Relaxed crystal structures

Fe2TiS4 (C2/m), relaxed in r2SCAN:
{"group": "I2/m", "cell": {"a": 6.124, "b": 3.452, "c": 11.128, "beta": 90.55}, "sites": [["Ti", "2a", 0, 0, 0], ["Fe", "4i", 0.9633, 0, 0.2578], ["S", "4i", 0.3398, 0, 0.3663], ["S", "4i", 0.3291, 0, 0.8851]]}

MnFe2Ir4 (I4/mmm), relaxed in r2SCAN:
{"group": "I4/mmm", "cell": {"a": 2.747, "c": 25.095}, "sites": [["Mn", "2a", 0, 0, 0], ["Ir", "4e", 0, 0, 0.4268], ["Fe", "4e", 0, 0, 0.1412], ["Ir", "4e", 0, 0, 0.2877]]}
